Relaxed surfaces of CaCo2Ni2 (I4/mmm)

Miller indices refer to the conventional cell with roughly a = 4.0 Å, c = 9.7 Å. A slab's termination, or an adsorbate's site, needn't be the most stable one. Unless it was free, the lattice is the bulk crystal's, which may come from another functional.

A (103) slab (5 Ca, 10 Co and 10 Ni atoms, net moment 24.4 μB), relaxed in r2SCAN with the first 9 atoms held:
25
Lattice="3.8049 0 0 -1.9024 7.6482 0 0 0 27.4394" pbc="T T F"
Co 0 0.825 12.331
Ni 1.902 6.142 12.576
Ca 0 3.939 12.964
Ni 1.902 1.736 13.352
Co 0 7.053 13.597
Co 1.902 5.634 14.864
Ni 1.902 3.303 15.109
Ca 0 1.1 15.497
Ni 0 6.545 15.885
Ca 1.902 2.118 7.839
Ni 0 6.163 7.876
Ni 1.902 7.522 8.328
Co 1.902 5.128 8.653
Co 0 3.914 9.517
Ni 0 1.575 9.96
Ca 0 6.884 10.492
Ni 1.902 4.483 10.835
Co 1.902 2.2 11.082
Co 0 4.24 16.234
Co 1.902 2.909 17.329
Ni 1.902 0.372 17.671
Ca 1.902 5.893 18.283
Co 0 1.421 18.376
Ni 0 3.659 18.519
Co 1.902 2.312 19.496
